Relaxed structures from a DFT study of an O vacancy holding one H in amorphous In-Ga oxide (In:Ga = 1:2)

They can include metastable forms and reference structures, such as a clean host or a free molecule. Learned potentials proposed many of the starting structures, and made any amorphous part.

A periodic cell (Ga48HIn24O107, charge +1), relaxed in r2SCAN:
180
Lattice="13.1812 0 0 0 13.1812 0 0 0 13.1812" pbc="T T T"
O 5.95 10.788 0.093
In 1.299 8.677 0.172
In 3.761 10.838 0.224
Ga 8.246 0.614 0.278
O 8.051 8.648 0.267
O 1.616 1.887 0.483
O 2.828 4.491 0.453
O 7.899 5.31 0.645
Ga 4.834 0.585 1.044
In 6.971 3.458 1.025
In 11.929 6.486 1.034
O 5.264 7.315 0.979
Ga 9.717 8.71 0.971
O 8.719 2.187 1.141
O 8.58 12.177 1.077
O 3.275 12.722 1.084
Ga 10.539 11.814 1.307
O 1.652 10.538 1.403
In 7.255 7.1 1.586
Ga 6.929 11.384 1.575
Ga 0.744 12.121 1.645
H 10.719 0.208 1.731
O 4.519 2.297 1.674
In 10.768 2.167 1.795
O 9.393 7.274 2.086
O 2.156 8.037 2.078
O 10.127 10.105 2.134
O 12.274 11.397 2.098
O 12.747 2.846 2.248
Ga 2.351 4.876 2.167
Ga 1.256 2.031 2.266
O 0.586 5.591 2.348
O 12.472 8.052 2.285
O 4.19 10.077 2.283
O 5.717 12.629 2.346
O 11.021 5.054 2.53
O 7.35 10.106 2.738
In 4.289 7.772 2.786
O 1.075 0.304 2.892
O 6.449 3.591 3.012
Ga 12.078 9.773 2.991
Ga 2.356 9.935 3.112
O 2.291 3.263 3.175
Ga 12.617 4.405 3.231
O 3.465 5.818 3.256
Ga 0.837 7.515 3.269
O 6.251 7.396 3.424
Ga 4.63 11.498 3.404
Ga 9.902 6.18 3.503
In 4.528 2.784 3.659
Ga 8.882 10.216 3.688
O 10.607 1.756 3.849
O 0.636 9.509 3.891
O 2.862 11.633 4.024
O 8.273 5.722 4.216
O 7.848 1.232 4.312
O 3.341 8.852 4.369
In 7.844 3.549 4.456
Ga 9.493 0.473 4.566
O 11.18 9.932 4.584
O 9.033 11.82 4.636
Ga 1.685 12.945 4.592
O 8.778 8.619 4.655
O 10.909 6.909 4.82
Ga 7.452 7.323 4.756
O 5.815 11.542 4.807
O 4.952 1.033 4.878
O 1.09 6.664 4.862
Ga 6.567 0.103 4.951
O 12.407 4.291 5.04
O 4.441 4.029 5.286
In 2.882 5.479 5.265
O 0.264 12.152 5.411
Ga 11.267 2.813 5.487
O 9.585 3.613 5.513
O 2.339 1.098 5.684
O 12.723 1.65 5.65
Ga 10.456 8.549 5.679
In 13.052 10.128 5.875
In 12.522 6.253 5.956
Ga 3.169 8.74 6.161
O 10.297 0.315 6.271
O 7.165 3.441 6.43
O 3.764 6.987 6.425
Ga 12.182 13.107 6.377
Ga 3.95 0.823 6.544
O 6.884 7.575 6.522
O 12.158 8.366 6.541
O 1.89 4.375 6.723
O 7.183 12.802 6.716
Ga 5.392 3.658 6.808
O 1.684 9.565 6.822
In 5.643 11.114 6.823
In 1.038 2.45 6.854
In 9.258 11.658 6.896
O 9.479 9.555 6.993
O 11.669 11.334 7.164
Ga 8.917 3.418 7.292
O 4.55 9.4 7.251
Ga 5.356 6.845 7.359
O 4.961 2.026 7.501
O 10.87 2.955 7.468
O 4.284 12.482 7.519
Ga 8.008 8.702 7.662
O 5.15 5.077 7.914
O 0.031 6.372 7.903
O 10.47 7.028 7.898
O 12.299 0.674 8.084
O 7.242 10.403 8.066
O 8.722 1.759 8.162
In 6.745 1.098 8.271
Ga 1.25 5.087 8.332
Ga 10.426 1.037 8.423
O 2.088 1.525 8.444
Ga 12.082 7.822 8.428
O 0.246 3.532 8.602
O 8.555 4.651 8.663
Ga 1.471 9.89 8.664
O 12.859 9.546 8.884
O 1.769 11.704 8.909
O 9.905 12.385 8.931
Ga 11.673 3.52 9.017
Ga 11.638 11.009 9.008
O 5.291 7.431 9.124
O 8.104 7.613 9.063
Ga 4.345 9.006 9.131
Ga 9.554 6.189 9.226
In 0.638 0.201 9.37
O 2.335 5.607 9.641
O 2.637 8.911 9.589
Ga 6.793 11.173 9.731
In 3.658 12.133 9.684
O 6.558 2.579 9.8
O 10.964 4.952 9.843
In 4.413 5.251 9.92
O 5.058 10.562 9.855
O 6.722 12.964 9.892
O 4.229 0.903 9.972
O 11.038 2.025 10.03
Ga 2.854 2.1 10.047
Ga 7.598 4.004 10.138
O 11.942 7.545 10.321
O 10.635 10.115 10.344
Ga 7.019 7.062 10.42
O 12.415 12.163 10.356
O 6.404 5.342 10.557
O 3.409 3.561 11.021
O 8.808 6.4 11.039
In 9.623 11.878 11.027
O 1.417 1.246 11.074
O 7.907 10.634 11.084
In 5.787 1.382 11.303
In 12.177 5.771 11.282
Ga 11.62 8.962 11.416
O 0.33 4.207 11.524
O 6.091 8.252 11.533
Ga 10.027 2.206 11.556
O 8.785 3.591 11.583
O 3.873 6.281 11.677
O 3 11.936 11.71
O 9.091 0.613 11.801
In 2.04 5.369 11.814
O 13.164 9.793 12.111
Ga 12.708 11.577 12.079
Ga 7.013 9.634 12.338
In 0.105 2.361 12.36
Ga 9.12 5.272 12.445
O 3.972 1.334 12.548
Ga 4.569 7.675 12.525
Ga 2.374 0.275 12.645
O 5.771 3.327 12.58
O 3.266 8.954 12.689
O 10.927 11.583 12.704
O 0.483 6.757 12.752
O 11.312 2.205 12.908
O 10.909 5.295 12.872
Ga 3.976 3.145 13.044
O 11.017 8.205 13.005
O 0.513 12.748 13.092
O 6.448 0.609 13.159

A periodic cell (Ga48HIn24O107, charge +1), relaxed in HSE06:
180
Lattice="13.1812 0 0 0 13.1812 0 0 0 13.1812" pbc="T T T"
O 5.957 10.777 0.09
In 1.323 8.687 0.157
In 3.773 10.848 0.226
Ga 8.239 0.607 0.263
O 8.047 8.653 0.27
O 1.586 1.872 0.497
O 2.84 4.489 0.456
O 7.911 5.321 0.636
Ga 4.836 0.59 1.045
In 7.016 3.47 1.029
In 11.973 6.501 1.017
O 5.253 7.316 0.977
Ga 9.709 8.699 0.983
O 8.733 2.171 1.129
O 8.579 12.181 1.074
O 3.287 12.723 1.074
Ga 10.53 11.782 1.293
O 1.655 10.541 1.407
In 7.241 7.104 1.571
Ga 6.927 11.388 1.567
Ga 0.736 12.114 1.649
H 10.722 0.18 1.732
O 4.514 2.289 1.689
In 10.781 2.091 1.79
O 9.339 7.299 2.113
O 2.155 8.044 2.068
O 10.116 10.1 2.138
O 12.265 11.384 2.089
Ga 2.352 4.865 2.171
Ga 1.236 2.025 2.277
O 12.724 2.841 2.257
O 0.595 5.58 2.336
O 12.46 8.042 2.311
O 4.191 10.083 2.283
O 5.713 12.623 2.336
O 11.044 5.136 2.516
O 7.343 10.134 2.749
In 4.286 7.766 2.785
O 1.07 0.294 2.901
O 6.471 3.572 3.004
Ga 12.084 9.768 2.997
Ga 2.362 9.939 3.106
O 2.29 3.252 3.164
Ga 12.601 4.418 3.212
O 3.451 5.823 3.261
Ga 0.846 7.522 3.262
O 6.25 7.391 3.41
Ga 4.635 11.499 3.402
Ga 9.903 6.212 3.504
In 4.547 2.78 3.659
Ga 8.87 10.222 3.695
O 10.618 1.732 3.845
O 0.641 9.514 3.888
O 2.866 11.637 4.018
O 8.282 5.727 4.221
O 7.851 1.231 4.339
O 3.337 8.847 4.356
In 7.843 3.572 4.462
Ga 9.493 0.476 4.582
O 11.192 9.926 4.588
O 9.053 11.817 4.649
Ga 1.687 12.937 4.602
Ga 7.451 7.327 4.744
O 8.769 8.631 4.663
O 1.085 6.657 4.846
O 5.802 11.557 4.816
O 4.963 1.04 4.879
O 10.876 6.91 4.86
Ga 6.574 0.104 4.973
O 12.38 4.308 5.018
O 4.428 4.014 5.282
In 2.882 5.479 5.266
O 0.265 12.154 5.427
Ga 11.275 2.817 5.485
O 9.578 3.576 5.505
O 2.346 1.077 5.71
O 12.732 1.665 5.682
Ga 10.451 8.561 5.691
In 12.523 6.27 5.935
In 13.047 10.129 5.871
Ga 3.164 8.747 6.147
O 10.31 0.308 6.277
O 7.163 3.509 6.419
O 3.76 6.994 6.407
Ga 12.191 13.114 6.392
Ga 3.973 0.818 6.539
O 6.87 7.573 6.508
O 12.155 8.375 6.542
O 1.884 4.378 6.717
O 7.189 12.783 6.727
Ga 5.391 3.66 6.803
O 1.682 9.579 6.808
In 5.643 11.116 6.822
In 1.056 2.453 6.867
In 9.29 11.656 6.891
O 9.453 9.562 6.991
O 4.537 9.412 7.233
O 11.665 11.331 7.173
Ga 8.909 3.408 7.283
Ga 5.346 6.841 7.347
O 5.002 2.016 7.488
O 10.858 2.949 7.463
O 4.303 12.488 7.526
Ga 7.989 8.697 7.659
O 5.113 5.077 7.902
O 0.023 6.373 7.876
O 10.467 7.059 7.932
O 12.296 0.66 8.102
O 8.712 1.744 8.125
O 7.203 10.375 8.074
In 6.754 1.074 8.289
Ga 1.235 5.092 8.322
Ga 10.419 1.035 8.418
Ga 12.091 7.821 8.432
O 2.07 1.548 8.473
O 0.227 3.547 8.586
Ga 1.476 9.904 8.65
O 8.569 4.628 8.672
O 12.869 9.547 8.876
O 1.786 11.713 8.922
O 9.899 12.385 8.934
Ga 11.657 3.52 9.005
O 8.079 7.587 9.043
Ga 11.654 11.005 9.015
O 5.275 7.433 9.106
Ga 4.338 9.011 9.108
Ga 9.548 6.181 9.221
In 0.647 0.201 9.374
O 2.313 5.588 9.644
O 2.634 8.909 9.558
Ga 6.779 11.159 9.728
In 3.668 12.14 9.696
O 6.601 2.543 9.83
O 10.979 4.963 9.833
In 4.39 5.268 9.907
O 5.043 10.558 9.852
O 6.691 12.945 9.891
O 4.217 0.908 9.986
O 11.009 2.036 10.017
Ga 2.847 2.105 10.073
Ga 7.6 3.999 10.146
O 11.984 7.549 10.334
Ga 7.007 7.046 10.407
O 10.654 10.117 10.356
O 12.438 12.152 10.352
O 6.386 5.329 10.527
O 3.422 3.572 11.019
O 8.791 6.385 11.025
In 9.621 11.867 11.018
O 1.405 1.25 11.085
O 7.904 10.634 11.077
In 5.771 1.383 11.309
In 12.186 5.769 11.272
Ga 11.629 8.956 11.428
O 6.1 8.237 11.533
Ga 10.028 2.198 11.56
O 8.802 3.596 11.587
O 0.334 4.219 11.554
O 3.857 6.299 11.662
O 3.022 11.951 11.718
O 9.101 0.601 11.799
In 2.048 5.36 11.819
O 13.162 9.793 12.131
Ga 12.709 11.574 12.077
Ga 7.017 9.626 12.33
In 0.11 2.372 12.367
Ga 9.135 5.279 12.438
Ga 4.569 7.679 12.519
O 3.962 1.355 12.556
O 5.791 3.316 12.615
Ga 2.373 0.276 12.655
O 3.28 8.97 12.689
O 10.926 11.591 12.692
O 0.502 6.772 12.756
O 11.322 2.196 12.903
O 10.92 5.335 12.859
O 11.016 8.214 13.021
O 6.441 0.597 13.146
Ga 4 3.154 13.067
O 0.522 12.727 13.095

A periodic cell (Ga48HIn24O107, net moment 1 μB), relaxed in r2SCAN:
180
Lattice="13.1812 0 0 0 13.1812 0 0 0 13.1812" pbc="T T T"
Ga 4.02 3.113 0.004
O 5.907 10.717 0.087
Ga 8.117 0.622 0.249
In 1.282 8.675 0.2
O 8.072 8.683 0.249
In 3.733 10.826 0.204
O 1.578 1.897 0.511
O 2.883 4.498 0.49
O 7.816 5.443 0.519
Ga 4.784 0.534 1.047
In 11.953 6.531 1.011
O 5.257 7.371 0.985
Ga 9.729 8.755 0.972
O 8.532 12.163 1.013
In 7.135 3.524 1.085
O 3.216 12.693 1.063
Ga 10.511 11.871 1.321
O 1.626 10.541 1.415
Ga 6.899 11.367 1.537
In 7.256 7.163 1.578
O 4.35 2.18 1.741
Ga 0.761 12.152 1.661
H 10.61 0.254 1.764
In 10.736 2.27 1.909
O 9.398 7.322 2.085
O 2.182 8.059 2.098
O 10.125 10.147 2.145
O 12.272 11.449 2.106
O 8.907 3.142 2.159
Ga 2.395 4.906 2.198
O 12.525 8.12 2.237
Ga 1.255 2.064 2.296
O 12.748 2.896 2.265
O 4.177 10.086 2.284
O 5.695 12.6 2.34
O 0.653 5.644 2.353
O 11.151 5.205 2.534
O 7.335 10.098 2.712
In 4.304 7.795 2.806
O 1.09 0.33 2.92
O 6.315 3.66 3.003
Ga 12.102 9.818 2.988
Ga 2.362 9.947 3.118
O 2.259 3.313 3.216
Ga 12.688 4.464 3.245
O 3.494 5.848 3.297
Ga 0.849 7.53 3.272
O 6.267 7.422 3.425
Ga 4.637 11.484 3.424
Ga 9.929 6.212 3.482
In 4.534 2.774 3.684
Ga 8.854 10.214 3.678
O 10.784 1.595 3.928
O 0.653 9.527 3.906
O 2.87 11.649 4.033
In 8 3.479 4.182
O 8.309 5.725 4.172
O 7.904 1.156 4.269
O 3.365 8.884 4.39
Ga 9.55 0.423 4.588
O 11.222 9.938 4.592
Ga 1.702 12.965 4.617
Ga 7.481 7.295 4.741
O 8.781 8.631 4.663
O 9.047 11.78 4.665
O 10.915 6.929 4.83
O 5.843 11.511 4.806
Ga 6.615 0.073 4.95
O 4.999 0.998 4.876
O 1.088 6.685 4.876
O 12.445 4.29 5.047
O 4.342 3.958 5.339
In 2.871 5.472 5.285
O 9.646 3.577 5.437
O 0.294 12.157 5.444
Ga 11.321 2.78 5.479
O 2.387 1.11 5.702
O 12.787 1.64 5.713
Ga 10.47 8.568 5.675
In 13.068 10.129 5.884
In 12.517 6.254 5.968
O 7.212 3.483 6.232
Ga 3.171 8.732 6.174
O 10.311 0.276 6.32
O 3.769 6.98 6.435
Ga 12.208 13.101 6.417
Ga 4.012 0.833 6.532
O 6.885 7.569 6.497
O 12.163 8.375 6.561
Ga 5.479 3.658 6.741
O 7.201 12.768 6.722
O 1.861 4.404 6.754
O 1.687 9.555 6.842
In 5.648 11.101 6.821
In 1.088 2.461 6.887
In 9.25 11.638 6.921
O 9.493 9.543 7.009
Ga 8.891 3.41 7.176
O 11.697 11.321 7.189
Ga 5.375 6.824 7.348
O 4.548 9.397 7.262
O 5.039 2.035 7.481
O 10.863 2.929 7.454
O 4.311 12.49 7.524
Ga 8.011 8.681 7.642
O 5.207 5.053 7.889
O 0.02 6.379 7.918
O 10.47 7.021 7.893
O 12.286 0.658 8.128
O 8.697 1.762 8.09
O 7.239 10.373 8.062
In 6.754 1.067 8.292
Ga 10.399 1.037 8.395
Ga 1.222 5.091 8.365
Ga 12.075 7.827 8.437
O 2.09 1.531 8.483
O 0.232 3.53 8.636
O 8.564 4.605 8.626
Ga 1.469 9.892 8.682
O 12.86 9.543 8.921
O 1.773 11.708 8.906
O 9.888 12.383 8.944
Ga 11.646 3.497 9.007
O 8.07 7.564 9.02
Ga 11.645 11.016 9.029
O 5.269 7.401 9.116
Ga 4.335 8.985 9.134
Ga 9.547 6.157 9.193
In 0.641 0.204 9.396
O 2.629 8.896 9.595
O 2.324 5.611 9.658
Ga 6.783 11.144 9.722
In 3.669 12.141 9.676
O 6.604 2.537 9.844
O 10.967 4.944 9.835
In 4.414 5.247 9.893
O 5.046 10.541 9.861
O 6.69 12.928 9.885
O 4.222 0.915 9.972
O 10.991 2.02 10.033
Ga 2.847 2.114 10.088
Ga 7.624 3.985 10.128
O 11.942 7.536 10.328
Ga 7.018 7.031 10.413
O 10.634 10.119 10.358
O 12.422 12.159 10.378
O 6.408 5.307 10.544
O 3.449 3.578 11.011
O 8.816 6.396 10.992
In 9.604 11.876 11.042
O 1.388 1.269 11.1
O 7.902 10.611 11.068
In 5.753 1.384 11.325
In 12.197 5.753 11.27
Ga 11.631 8.962 11.412
O 6.093 8.224 11.52
Ga 9.999 2.19 11.569
O 8.787 3.604 11.619
O 0.337 4.19 11.578
O 3.889 6.273 11.672
O 2.984 11.95 11.692
O 9.026 0.614 11.78
In 2.075 5.321 11.833
O 13.163 9.799 12.123
Ga 12.692 11.578 12.105
Ga 7.003 9.617 12.316
In 0.043 2.35 12.419
Ga 9.131 5.318 12.433
O 3.923 1.358 12.547
Ga 4.558 7.676 12.524
Ga 2.342 0.286 12.636
O 5.82 3.23 12.723
O 3.239 8.945 12.674
O 10.912 11.606 12.72
O 0.495 6.755 12.751
O 10.914 5.327 12.859
O 11.238 2.193 12.967
O 11.018 8.228 13.004
O 6.326 0.382 13.085
O 0.496 12.762 13.102

A periodic cell (Ga48HIn24O107, net moment 1 μB), relaxed in HSE06:
180
Lattice="13.1812 0 0 0 13.1812 0 0 0 13.1812" pbc="T T T"
Ga 4.047 3.114 0.1
O 5.911 10.712 0.08
Ga 8.106 0.597 0.211
In 1.308 8.675 0.183
In 3.742 10.834 0.202
O 8.06 8.697 0.26
O 1.538 1.88 0.528
O 2.889 4.492 0.498
O 7.837 5.443 0.522
In 11.977 6.552 0.994
O 5.245 7.362 0.98
Ga 9.716 8.753 0.984
O 8.521 12.154 0.989
O 3.229 12.695 1.049
Ga 4.791 0.525 1.051
In 7.172 3.533 1.104
Ga 10.504 11.854 1.307
O 1.632 10.541 1.415
Ga 6.898 11.359 1.531
In 7.243 7.161 1.559
Ga 0.755 12.144 1.66
H 10.581 0.239 1.766
O 4.359 2.157 1.779
In 10.73 2.232 1.915
O 9.354 7.344 2.103
O 2.179 8.062 2.087
O 10.112 10.152 2.146
O 12.265 11.441 2.094
O 8.927 3.138 2.175
Ga 2.383 4.898 2.205
Ga 1.226 2.057 2.311
O 12.722 2.895 2.281
O 12.512 8.114 2.261
O 4.181 10.086 2.281
O 5.695 12.588 2.329
O 0.653 5.637 2.351
O 11.157 5.266 2.52
O 7.327 10.126 2.735
In 4.302 7.785 2.802
O 1.089 0.317 2.925
O 6.334 3.642 3.009
Ga 12.11 9.819 2.99
Ga 2.368 9.948 3.109
O 2.255 3.3 3.202
Ga 12.663 4.478 3.23
O 3.478 5.849 3.3
Ga 0.853 7.535 3.263
O 6.268 7.414 3.406
Ga 4.646 11.476 3.423
Ga 9.926 6.24 3.48
In 4.559 2.77 3.703
Ga 8.848 10.221 3.686
O 10.793 1.578 3.935
O 0.659 9.534 3.901
O 2.877 11.649 4.025
In 8.01 3.488 4.192
O 8.319 5.728 4.181
O 7.911 1.151 4.293
O 3.364 8.877 4.375
Ga 9.554 0.421 4.603
O 11.234 9.934 4.591
Ga 1.708 12.955 4.623
Ga 7.481 7.299 4.726
O 8.779 8.637 4.662
O 9.064 11.776 4.681
O 5.829 11.53 4.82
O 5.015 1.01 4.89
O 1.086 6.682 4.86
O 10.892 6.93 4.856
Ga 6.623 0.076 4.975
O 12.418 4.306 5.029
O 4.339 3.956 5.34
In 2.873 5.476 5.287
O 9.641 3.547 5.445
Ga 11.327 2.781 5.482
O 0.299 12.159 5.46
O 2.397 1.093 5.716
O 12.792 1.652 5.742
Ga 10.468 8.579 5.679
In 12.52 6.271 5.943
In 13.065 10.13 5.879
O 7.213 3.512 6.23
Ga 3.169 8.741 6.158
O 10.322 0.267 6.33
O 3.767 6.99 6.418
Ga 12.216 13.103 6.432
Ga 4.028 0.831 6.537
O 6.878 7.57 6.482
O 12.16 8.381 6.559
Ga 5.482 3.659 6.741
O 1.86 4.404 6.746
O 7.209 12.756 6.736
O 1.688 9.568 6.828
In 5.649 11.107 6.825
In 1.102 2.463 6.893
In 9.272 11.638 6.922
O 9.47 9.55 6.999
Ga 8.885 3.397 7.177
O 4.541 9.409 7.241
O 11.701 11.317 7.197
Ga 5.37 6.828 7.332
O 5.066 2.03 7.481
O 10.857 2.918 7.457
O 4.325 12.495 7.531
Ga 8 8.676 7.639
O 5.185 5.061 7.873
O 0.005 6.372 7.887
O 10.464 7.055 7.929
O 12.287 0.642 8.145
O 8.693 1.75 8.075
O 7.213 10.353 8.064
In 6.763 1.055 8.311
Ga 10.398 1.034 8.396
Ga 1.211 5.098 8.351
Ga 12.084 7.823 8.439
O 2.068 1.532 8.49
O 0.225 3.541 8.624
O 8.576 4.589 8.634
Ga 1.477 9.902 8.668
O 12.873 9.538 8.912
O 1.794 11.711 8.925
O 9.885 12.378 8.946
Ga 11.642 3.495 9
O 8.051 7.547 9.006
Ga 11.662 11.005 9.033
O 5.258 7.406 9.096
Ga 4.332 8.992 9.108
Ga 9.546 6.149 9.192
In 0.649 0.194 9.399
O 2.299 5.633 9.649
O 2.631 8.897 9.567
Ga 6.775 11.137 9.715
In 3.687 12.147 9.688
O 10.987 4.952 9.828
O 6.64 2.511 9.875
In 4.391 5.27 9.867
O 5.039 10.536 9.851
O 6.649 12.914 9.877
O 4.199 0.922 9.991
O 10.977 2.028 10.028
Ga 2.828 2.121 10.086
Ga 7.625 3.986 10.135
O 11.981 7.535 10.338
Ga 7.008 7.017 10.398
O 10.653 10.115 10.365
O 12.444 12.141 10.374
O 6.389 5.299 10.513
O 3.445 3.602 10.94
O 8.801 6.378 10.98
In 9.61 11.858 11.031
O 1.373 1.274 11.104
O 7.899 10.613 11.059
In 5.712 1.423 11.335
In 12.21 5.75 11.265
Ga 11.639 8.951 11.422
O 6.1 8.21 11.52
Ga 10.001 2.18 11.572
O 8.801 3.605 11.619
O 0.342 4.198 11.601
O 3.876 6.281 11.658
O 3.013 11.97 11.7
O 9.042 0.595 11.765
In 2.096 5.289 11.817
O 13.16 9.791 12.142
Ga 12.694 11.569 12.104
Ga 7.003 9.613 12.305
In 0.043 2.357 12.421
Ga 9.143 5.318 12.425
Ga 4.558 7.673 12.517
Ga 2.343 0.294 12.64
O 3.901 1.405 12.564
O 3.253 8.957 12.674
O 10.914 11.611 12.709
O 5.824 3.239 12.778
O 10.923 5.361 12.846
O 0.504 6.765 12.76
O 11.244 2.19 12.966
O 11.006 8.238 13.015
O 6.307 0.4 13.065
O 0.511 12.737 13.099

A periodic cell (Ga48HIn24O107, charge -1), relaxed in r2SCAN:
180
Lattice="13.1812 0 0 0 13.1812 0 0 0 13.1812" pbc="T T T"
O 5.931 10.775 0.068
In 1.288 8.684 0.177
O 8.084 8.694 0.216
In 3.754 10.837 0.216
Ga 8.217 0.622 0.254
O 2.866 4.515 0.447
O 1.623 1.907 0.482
O 7.905 5.365 0.632
Ga 4.838 0.578 1.034
In 7.045 3.479 1.037
In 11.856 6.594 1.002
O 5.294 7.341 0.961
Ga 9.717 8.892 0.994
O 8.714 2.178 1.081
O 8.553 12.195 1.062
O 3.266 12.731 1.067
O 1.683 10.539 1.379
Ga 10.609 12.111 1.392
Ga 6.93 11.38 1.543
In 7.3 7.172 1.586
Ga 0.804 12.14 1.628
O 4.555 2.292 1.681
In 10.844 1.641 1.784
O 9.427 7.394 2.064
O 2.164 8.044 2.08
O 12.337 11.427 2.066
O 12.715 2.791 2.248
Ga 2.364 4.869 2.171
O 12.504 8.125 2.246
O 10.129 10.236 2.204
Ga 1.252 2.06 2.269
O 4.186 10.067 2.273
O 5.705 12.6 2.334
O 0.612 5.587 2.355
O 11.066 5.231 2.488
O 7.34 10.046 2.656
In 4.302 7.782 2.773
O 1.103 0.322 2.882
Ga 12.053 9.839 2.99
O 6.606 3.475 3.054
Ga 12.558 4.387 3.146
Ga 2.347 9.921 3.108
O 2.327 3.264 3.165
O 3.487 5.83 3.242
Ga 0.824 7.496 3.242
O 6.255 7.418 3.417
Ga 4.623 11.482 3.401
Ga 9.908 6.266 3.481
H 10.663 12.657 3.615
In 4.671 2.738 3.666
Ga 8.793 10.21 3.726
O 10.305 2.151 3.88
O 0.637 9.531 3.892
O 2.852 11.634 4.001
O 8.28 5.71 4.081
O 7.953 1.056 4.276
In 8.166 3.288 4.357
O 3.359 8.862 4.37
Ga 9.639 0.295 4.45
O 11.206 9.972 4.619
Ga 1.688 12.953 4.578
Ga 7.472 7.255 4.734
O 8.773 8.59 4.671
O 10.928 6.963 4.808
O 5.774 11.47 4.817
O 5.045 0.97 4.867
O 1.12 6.708 4.865
O 8.656 11.66 4.86
O 12.424 4.325 4.982
Ga 6.677 13.144 4.954
In 2.875 5.439 5.229
O 4.45 4.009 5.253
O 0.279 12.172 5.418
Ga 11.217 2.909 5.454
O 12.647 1.663 5.599
O 2.357 1.112 5.654
O 9.636 3.93 5.65
Ga 10.468 8.581 5.682
In 12.532 6.263 5.923
In 13.068 10.137 5.874
Ga 3.152 8.7 6.151
O 10.259 0.249 6.276
O 7.208 3.285 6.327
O 3.755 6.946 6.412
Ga 12.145 13.097 6.354
Ga 3.99 0.82 6.482
O 6.893 7.538 6.499
O 12.171 8.37 6.555
Ga 5.465 3.639 6.73
O 1.869 4.346 6.687
In 0.992 2.417 6.821
O 1.691 9.553 6.836
In 5.596 11.101 6.84
O 7.084 12.797 6.792
In 9.159 11.633 6.945
O 9.513 9.526 7.038
O 4.545 9.354 7.238
O 11.729 11.321 7.185
Ga 8.888 3.436 7.3
Ga 5.361 6.823 7.329
O 4.927 2.052 7.479
O 10.852 2.875 7.465
O 4.208 12.469 7.485
Ga 8.016 8.675 7.629
O 5.226 5.046 7.869
O 0.036 6.367 7.884
O 10.473 7.007 7.905
O 7.249 10.388 8.039
O 12.309 0.673 8.056
O 8.694 1.771 8.185
In 6.714 1.137 8.258
Ga 1.242 5.067 8.296
Ga 10.406 1.03 8.372
O 2.041 1.533 8.441
Ga 12.079 7.811 8.424
O 0.216 3.533 8.564
O 8.52 4.655 8.67
Ga 1.463 9.881 8.678
O 12.858 9.525 8.923
O 1.751 11.692 8.939
O 9.892 12.372 8.925
Ga 11.648 3.484 9.001
O 8.085 7.601 9.042
Ga 11.636 11.005 9.01
O 5.272 7.399 9.1
Ga 4.339 8.983 9.118
Ga 9.551 6.177 9.225
In 0.615 0.199 9.374
O 2.348 5.587 9.592
O 2.635 8.897 9.593
Ga 6.797 11.188 9.699
In 3.656 12.148 9.657
O 6.516 2.6 9.804
O 10.963 4.932 9.829
O 5.058 10.563 9.789
In 4.421 5.234 9.873
O 6.66 12.972 9.864
O 4.204 0.921 9.956
O 11.012 1.999 10.003
Ga 2.832 2.12 10.025
Ga 7.584 4.001 10.154
O 11.917 7.534 10.324
Ga 7.015 7.057 10.409
O 10.632 10.121 10.352
O 12.393 12.167 10.371
O 6.39 5.343 10.564
O 3.425 3.572 10.997
O 8.797 6.403 11.021
O 1.416 1.258 11.069
O 7.904 10.659 11.054
In 9.646 11.891 11.054
In 5.767 1.375 11.294
In 12.198 5.751 11.258
Ga 11.629 8.97 11.41
O 0.372 4.213 11.495
O 6.088 8.266 11.5
Ga 10.027 2.205 11.551
O 8.786 3.606 11.571
O 3.88 6.302 11.631
O 3.045 11.957 11.696
O 9.053 0.624 11.759
In 2.064 5.376 11.8
O 13.177 9.807 12.094
Ga 12.676 11.586 12.109
Ga 7.014 9.651 12.304
In 0.102 2.378 12.372
Ga 9.123 5.285 12.436
O 3.966 1.362 12.546
Ga 4.576 7.68 12.513
Ga 2.378 0.293 12.62
O 5.802 3.327 12.607
O 0.481 6.775 12.735
O 3.262 8.948 12.68
O 10.907 5.361 12.829
O 10.917 11.606 12.756
O 11.324 2.263 12.853
O 10.995 8.303 13.019
O 6.412 0.541 13.114
Ga 4.011 3.16 13.066
O 0.549 12.746 13.07
